Relaxed structures from a DFT study of HCN adsorbed on Si-terminated TiSi(210) (axes b < c < a)

They can include metastable forms and reference structures, such as a clean host or a free molecule. Learned potentials proposed many of the starting structures, and made any amorphous part.

A slab (CHNSi32Ti32), relaxed in rev-vdW-DF2 with the first 36 atoms held:
67
Lattice="10.9641 0 0 -4.5495 8.8918 0 0 0 22.5" pbc="T T F"
Si -0.157 1.901 6
Si 4.657 3.206 6
Si -2.432 6.347 6
Si 2.382 7.652 6
Ti 2.087 3.151 6.142
Ti 6.984 4.295 6.142
Ti -0.188 7.597 6.142
Ti 4.709 8.741 6.142
Ti 1.447 0.019 6.636
Ti 6.344 1.162 6.636
Ti -0.828 4.465 6.636
Ti 4.069 5.608 6.636
Si 3.774 1.107 6.778
Si 8.588 2.413 6.778
Si 1.499 5.553 6.778
Si 6.313 6.859 6.778
Si 8.401 0.67 8.426
Si 2.251 1.975 8.426
Si 6.126 5.116 8.426
Si -0.024 6.421 8.426
Ti -0.319 1.92 8.568
Ti 4.578 3.064 8.568
Ti -2.594 6.366 8.568
Ti 2.303 7.51 8.568
Ti 7.73 3.234 9.062
Ti 1.663 4.377 9.062
Ti 5.455 7.68 9.062
Ti -0.612 8.823 9.062
Si 6.182 1.181 9.204
Si -0.907 4.322 9.204
Si 3.907 5.627 9.204
Si -3.182 8.768 9.204
Si -0.155 0.744 10.852
Si 3.72 3.885 10.852
Si -2.43 5.19 10.852
Si 1.445 8.331 10.852
Ti 2.175 1.819 11.031
Ti 5.954 5.147 11.041
Ti -0.109 6.27 11.037
Ti 8.231 0.712 11.079
Ti 5.319 2.001 11.509
Ti -0.754 3.15 11.499
Ti 3.032 6.427 11.486
Ti -3.016 7.573 11.499
Si 7.615 3.147 11.642
Si 1.508 4.345 11.618
Si 5.342 7.577 11.628
Si -0.76 8.79 11.62
Ti -2.53 5.107 13.348
Ti -0.228 0.622 13.394
Ti 3.589 3.938 13.351
Ti 1.273 8.366 13.356
Si 3.83 8.367 13.419
Si 1.321 2.74 13.458
Si 6.158 3.932 13.524
Si -0.972 7.164 13.526
Ti 2.924 0.825 13.759
Ti 7.853 1.896 13.82
Ti 0.672 5.269 13.779
Ti 5.585 6.365 13.79
Si 5.199 1.855 14.189
Si -0.954 3.326 14.217
Si 2.957 6.303 14.203
Si -3.197 7.623 14.19
N 9.723 1.722 14.885
C 9.085 0.514 14.965
H 4.447 8.887 15.928

A slab (CHNSi32Ti32), relaxed in rev-vdW-DF2 with the first 36 atoms held:
67
Lattice="10.9641 0 0 -4.5495 8.8918 0 0 0 22.5" pbc="T T F"
Si -0.157 1.901 6
Si 4.657 3.206 6
Si -2.432 6.347 6
Si 2.382 7.652 6
Ti 2.087 3.151 6.142
Ti 6.984 4.295 6.142
Ti -0.188 7.597 6.142
Ti 4.709 8.741 6.142
Ti 1.447 0.019 6.636
Ti 6.344 1.162 6.636
Ti -0.828 4.465 6.636
Ti 4.069 5.608 6.636
Si 3.774 1.107 6.778
Si 8.588 2.413 6.778
Si 1.499 5.553 6.778
Si 6.313 6.859 6.778
Si 8.401 0.67 8.426
Si 2.251 1.975 8.426
Si 6.126 5.116 8.426
Si -0.024 6.421 8.426
Ti -0.319 1.92 8.568
Ti 4.578 3.064 8.568
Ti -2.594 6.366 8.568
Ti 2.303 7.51 8.568
Ti 7.73 3.234 9.062
Ti 1.663 4.377 9.062
Ti 5.455 7.68 9.062
Ti -0.612 8.823 9.062
Si 6.182 1.181 9.204
Si -0.907 4.322 9.204
Si 3.907 5.627 9.204
Si -3.182 8.768 9.204
Si -0.155 0.744 10.852
Si 3.72 3.885 10.852
Si -2.43 5.19 10.852
Si 1.445 8.331 10.852
Ti 8.231 0.697 11.043
Ti 5.956 5.133 11.03
Ti -0.128 6.3 11.037
Ti 2.161 1.83 11.053
Ti 5.323 2.002 11.499
Ti 3.051 6.461 11.506
Ti -3.016 7.587 11.493
Ti -0.742 3.131 11.57
Si 7.622 3.133 11.63
Si 1.512 4.401 11.556
Si 5.35 7.574 11.616
Si -0.768 8.824 11.675
Ti 3.595 3.947 13.337
Ti -0.184 0.578 13.396
Si 1.334 2.831 13.355
Ti -2.476 5.021 13.368
Ti 1.322 8.358 13.358
Si 6.166 3.892 13.517
Si -0.97 7.175 13.539
Si 3.899 8.362 13.519
Ti 0.68 5.295 13.714
Ti 5.557 6.323 13.75
Ti 7.829 1.893 13.769
Ti 2.743 0.818 13.906
Si -3.221 7.448 14.127
Si 5.178 1.813 14.173
Si 2.952 6.292 14.191
Si -0.906 3.258 14.336
N 1.161 1.473 14.83
C -0.07 1.823 15.3
H -0.39 1.446 16.28

A slab (CHNSi32Ti32), relaxed in rev-vdW-DF2 with the first 36 atoms held:
67
Lattice="10.9641 0 0 -4.5495 8.8918 0 0 0 22.5" pbc="T T F"
Si -0.157 1.901 6
Si 4.657 3.206 6
Si -2.432 6.347 6
Si 2.382 7.652 6
Ti 2.087 3.151 6.142
Ti 6.984 4.295 6.142
Ti -0.188 7.597 6.142
Ti 4.709 8.741 6.142
Ti 1.447 0.019 6.636
Ti 6.344 1.162 6.636
Ti -0.828 4.465 6.636
Ti 4.069 5.608 6.636
Si 3.774 1.107 6.778
Si 8.588 2.413 6.778
Si 1.499 5.553 6.778
Si 6.313 6.859 6.778
Si 8.401 0.67 8.426
Si 2.251 1.975 8.426
Si 6.126 5.116 8.426
Si -0.024 6.421 8.426
Ti -0.319 1.92 8.568
Ti 4.578 3.064 8.568
Ti -2.594 6.366 8.568
Ti 2.303 7.51 8.568
Ti 7.73 3.234 9.062
Ti 1.663 4.377 9.062
Ti 5.455 7.68 9.062
Ti -0.612 8.823 9.062
Si 6.182 1.181 9.204
Si -0.907 4.322 9.204
Si 3.907 5.627 9.204
Si -3.182 8.768 9.204
Si -0.155 0.744 10.852
Si 3.72 3.885 10.852
Si -2.43 5.19 10.852
Si 1.445 8.331 10.852
Ti 2.17 1.822 11.041
Ti 5.955 5.135 11.02
Ti -0.104 6.265 11.039
Ti 8.226 0.681 11.068
Ti 5.329 1.986 11.518
Ti -0.753 3.148 11.504
Ti 3.048 6.445 11.508
Ti -3.022 7.586 11.511
Si 7.627 3.131 11.621
Si 1.517 4.344 11.618
Si 5.344 7.572 11.605
Si -0.756 8.79 11.627
Ti -0.206 0.605 13.344
Ti 3.565 3.886 13.349
Ti -2.491 5.091 13.351
Ti 1.295 8.372 13.423
Si 1.267 2.724 13.506
Si 6.169 3.98 13.455
Si -0.991 7.168 13.521
Si 3.937 8.349 13.583
Ti 2.852 0.799 13.747
Ti 7.78 1.918 13.837
Ti 0.647 5.268 13.758
Ti 5.552 6.374 13.759
Si 5.113 1.94 14.119
Si 2.969 6.195 14.148
Si -0.967 3.18 14.188
Si -3.232 7.604 14.2
N 7.34 0.194 14.786
C 6.238 0.875 15.222
H 5.971 0.794 16.285

A slab (CHNSi32Ti32), relaxed in rev-vdW-DF2 with the first 36 atoms held:
67
Lattice="10.9641 0 0 -4.5495 8.8918 0 0 0 22.5" pbc="T T F"
Si -0.157 1.901 6
Si 4.657 3.206 6
Si -2.432 6.347 6
Si 2.382 7.652 6
Ti 2.087 3.151 6.142
Ti 6.984 4.295 6.142
Ti -0.188 7.597 6.142
Ti 4.709 8.741 6.142
Ti 1.447 0.019 6.636
Ti 6.344 1.162 6.636
Ti -0.828 4.465 6.636
Ti 4.069 5.608 6.636
Si 3.774 1.107 6.778
Si 8.588 2.413 6.778
Si 1.499 5.553 6.778
Si 6.313 6.859 6.778
Si 8.401 0.67 8.426
Si 2.251 1.975 8.426
Si 6.126 5.116 8.426
Si -0.024 6.421 8.426
Ti -0.319 1.92 8.568
Ti 4.578 3.064 8.568
Ti -2.594 6.366 8.568
Ti 2.303 7.51 8.568
Ti 7.73 3.234 9.062
Ti 1.663 4.377 9.062
Ti 5.455 7.68 9.062
Ti -0.612 8.823 9.062
Si 6.182 1.181 9.204
Si -0.907 4.322 9.204
Si 3.907 5.627 9.204
Si -3.182 8.768 9.204
Si -0.155 0.744 10.852
Si 3.72 3.885 10.852
Si -2.43 5.19 10.852
Si 1.445 8.331 10.852
Ti 8.221 0.697 11.029
Ti 2.176 1.821 11.041
Ti 5.957 5.146 11.036
Ti -0.092 6.264 11.024
Ti 5.318 2.005 11.504
Ti -0.753 3.135 11.517
Ti 3.045 6.437 11.496
Ti -3.024 7.587 11.511
Si 1.51 4.335 11.62
Si 5.347 7.576 11.602
Si -0.76 8.796 11.624
Si 7.628 3.128 11.654
Ti 3.575 4.034 13.346
Ti -0.181 0.613 13.355
Ti -2.435 5.084 13.359
Ti 1.285 8.448 13.414
Si 3.93 8.361 13.405
Si 6.235 4.067 13.484
Si -0.952 7.13 13.45
Si 1.343 2.71 13.553
Ti 3.049 0.79 13.836
Ti 0.678 5.249 13.772
Ti 5.59 6.43 13.797
Ti 7.705 1.848 13.895
Si 5.068 2.148 14.06
Si -0.94 3.147 14.183
Si 2.948 6.351 14.193
Si -3.16 7.63 14.202
N 6.305 1.006 14.989
C 4.986 0.558 15.16
H 4.644 0.262 16.163

A slab (CHNSi32Ti32), relaxed in rev-vdW-DF2 with the first 36 atoms held:
67
Lattice="10.9641 0 0 -4.5495 8.8918 0 0 0 22.5" pbc="T T F"
Si -0.157 1.901 6
Si 4.657 3.206 6
Si -2.432 6.347 6
Si 2.382 7.652 6
Ti 2.087 3.151 6.142
Ti 6.984 4.295 6.142
Ti -0.188 7.597 6.142
Ti 4.709 8.741 6.142
Ti 1.447 0.019 6.636
Ti 6.344 1.162 6.636
Ti -0.828 4.465 6.636
Ti 4.069 5.608 6.636
Si 3.774 1.107 6.778
Si 8.588 2.413 6.778
Si 1.499 5.553 6.778
Si 6.313 6.859 6.778
Si 8.401 0.67 8.426
Si 2.251 1.975 8.426
Si 6.126 5.116 8.426
Si -0.024 6.421 8.426
Ti -0.319 1.92 8.568
Ti 4.578 3.064 8.568
Ti -2.594 6.366 8.568
Ti 2.303 7.51 8.568
Ti 7.73 3.234 9.062
Ti 1.663 4.377 9.062
Ti 5.455 7.68 9.062
Ti -0.612 8.823 9.062
Si 6.182 1.181 9.204
Si -0.907 4.322 9.204
Si 3.907 5.627 9.204
Si -3.182 8.768 9.204
Si -0.155 0.744 10.852
Si 3.72 3.885 10.852
Si -2.43 5.19 10.852
Si 1.445 8.331 10.852
Ti 8.224 0.727 11.034
Ti 2.175 1.822 11.036
Ti -0.099 6.272 11.024
Ti 5.955 5.134 11.053
Ti 5.322 2.009 11.511
Ti -0.748 3.148 11.502
Ti 3.029 6.411 11.466
Ti -3.026 7.583 11.514
Si 1.513 4.335 11.616
Si 5.353 7.565 11.62
Si -0.76 8.797 11.608
Si 7.63 3.14 11.693
Si 3.752 8.318 13.26
Ti 1.269 8.371 13.343
Ti -0.243 0.616 13.414
Ti 3.602 3.939 13.354
Ti -2.489 5.13 13.363
Si 1.319 2.73 13.519
Si -0.944 7.175 13.491
Si 6.195 3.957 13.577
Ti 0.673 5.291 13.745
Ti 2.977 0.842 13.768
Ti 8.006 1.799 13.915
Ti 5.568 6.484 13.859
Si -0.9 3.309 14.13
Si 5.278 1.863 14.205
Si 2.929 6.298 14.184
Si -3.122 7.659 14.187
N 9.072 0.439 14.821
C 5.26 8.233 15.114
H 5.601 8.147 16.167
